Relaxed structures: F-43m AlSb(110) on Im-3 CoSb3(110)

2 cells of AlSb(110) on 1 of CoSb3(110), with [1-1-2] along [1-1-1]; the film is strained by +3.5% and +3.5% in the plane and −1.9% along its normal. The learned potential PET-MAD placed the film on the substrate, for up to three pairs of terminations. DFT then relaxed up to 6 Å on each side of the interface, with the rest of the substrate held and the rest of the film rigid, and the same atoms of each slab alone.

The strained slab of F-43m AlSb(110) alone (22 Al and 22 Sb atoms), relaxed in r2SCAN+rVV10:
44
Lattice="7.811 0 0 -2.6037 7.3643 0 0 0 35.84" pbc="T T F"
Sb 2.201 1.288 7.067
Sb 4.803 4.971 7.066
Al 4.519 2.411 7.816
Al -0.69 6.093 7.816
Al 1.008 2.132 9.314
Al 3.611 5.814 9.314
Sb 6.259 1.18 9.391
Sb 1.051 4.863 9.391
Sb 2.297 1.22 11.5
Al 4.882 2.154 11.516
Sb 4.901 4.902 11.5
Al -0.326 5.836 11.516
Sb 6.215 1.208 13.646
Al 0.973 2.154 13.646
Sb 1.008 4.89 13.646
Al 3.576 5.836 13.646
Sb 2.31 1.208 15.784
Al 4.878 2.154 15.783
Sb 4.913 4.89 15.784
Al -0.329 5.836 15.783
Sb 6.215 1.208 17.921
Al 0.973 2.154 17.92
Sb 1.008 4.89 17.921
Al 3.576 5.836 17.92
Sb 2.31 1.208 20.058
Al 4.878 2.154 20.058
Sb 4.913 4.89 20.058
Al -0.329 5.836 20.058
Sb 6.215 1.208 22.195
Al 0.973 2.154 22.195
Sb 1.008 4.89 22.195
Al 3.576 5.836 22.195
Sb 2.299 1.218 24.334
Al 4.872 2.159 24.328
Sb 4.902 4.9 24.334
Al -0.336 5.841 24.328
Sb 6.251 1.179 26.448
Sb 1.044 4.861 26.448
Al 1 2.132 26.529
Al 3.603 5.814 26.529
Al 4.504 2.401 28.018
Al -0.703 6.083 28.018
Sb 2.19 1.276 28.77
Sb 4.794 4.958 28.77

The interface (22 Al, 16 Co and 70 Sb atoms), relaxed in r2SCAN+rVV10:
108
Lattice="7.811 0 0 -2.6037 7.3643 0 0 0 61.44" pbc="T T F"
Co 3.841 5.29 6.76
Sb 1.929 3.842 6.901
Sb 3.52 1.29 7.598
Sb 5.198 3.575 7.692
Sb 0 1.815 8.63
Sb 3.469 6.766 8.63
Sb 0.364 5.242 8.82
Co 1.286 7.354 9.74
Co -1.289 3.678 9.787
Sb 1.655 0.65 10.696
Sb 5.154 5.577 10.715
Sb 5.184 1.85 10.833
Sb 0.037 3.739 11.895
Sb 1.691 6.09 11.885
Co 1.302 1.841 12.917
Sb 3.513 3.039 12.87
Co 3.905 5.523 12.917
Sb 6.902 0.643 12.964
Sb -1.694 4.965 13.978
Sb -0.039 7.306 13.978
Sb 5.246 1.814 14.992
Sb 0.91 3.042 15.092
Sb 2.642 5.493 15.092
Co 3.905 0 16.106
Co -1.302 3.682 16.106
Sb 2.565 1.872 17.12
Sb 4.298 4.322 17.12
Sb -0.039 5.551 17.22
Sb 5.246 0.058 18.234
Sb 6.902 2.399 18.234
Sb -1.694 6.721 19.248
Co 1.302 1.841 19.295
Sb 1.694 4.325 19.342
Co 3.905 5.523 19.295
Sb 3.513 1.283 20.356
Sb 5.169 3.624 20.356
Sb 0.039 5.496 21.37
Sb 0.039 1.811 21.47
Sb 3.513 6.724 21.47
Co 3.905 0 22.484
Co -1.302 3.682 22.484
Sb 1.694 0.64 23.498
Sb 5.169 5.554 23.498
Sb 5.169 1.868 23.598
Sb 0.039 3.74 24.611
Sb 1.694 6.081 24.611
Sb 3.513 3.039 25.625
Sb 6.902 0.643 25.72
Co 1.302 1.841 25.673
Co 3.905 5.523 25.673
Sb -1.696 4.963 26.727
Sb -0.036 7.309 26.727
Sb 5.25 1.808 27.766
Sb 0.922 3.029 27.858
Sb 2.669 5.472 27.9
Co -1.284 3.673 28.83
Co 1.287 7.36 28.857
Sb -0.259 5.677 29.805
Sb 2.589 1.875 29.914
Sb 4.341 4.261 29.924
Sb 5.218 7.233 30.554
Sb 4.953 0.295 31.147
Sb 6.822 2.774 31.269
Co 1.234 1.616 31.952
Al 5.227 4.156 33.033
Sb 2.518 3.52 33.092
Al 3.039 0.733 33.17
Sb -2.154 6.923 33.395
Al 6.612 0.629 35.299
Sb 6.572 3.338 35.272
Al 1.299 4.325 35.306
Sb 1.481 7.044 35.368
Al 2.7 0.657 37.431
Sb 2.716 3.379 37.397
Al 5.292 4.292 37.411
Sb -2.448 7.031 37.41
Al 6.606 0.628 39.542
Sb -1.17 3.364 39.543
Al 1.399 4.311 39.542
Sb 1.434 7.046 39.543
Al 2.7 0.628 41.68
Sb 2.736 3.364 41.68
Al 5.304 4.311 41.68
Sb -2.472 7.046 41.68
Al 6.606 0.628 43.817
Sb -1.17 3.364 43.817
Al 1.399 4.311 43.817
Sb 1.434 7.046 43.817
Al 2.7 0.628 45.954
Sb 2.736 3.364 45.955
Al 5.304 4.311 45.954
Sb -2.472 7.046 45.955
Al 6.606 0.628 48.092
Sb -1.17 3.364 48.092
Al 1.399 4.311 48.092
Sb 1.434 7.046 48.092
Al 2.694 0.634 50.224
Sb 2.725 3.375 50.231
Al 5.298 4.316 50.224
Sb -2.483 7.057 50.231
Sb -1.134 3.336 52.345
Sb 1.47 7.018 52.345
Al 6.633 0.606 52.426
Al 1.426 4.288 52.426
Al 2.327 0.875 53.915
Al 4.931 4.557 53.915
Sb 2.617 3.433 54.667
Sb 5.22 7.115 54.667
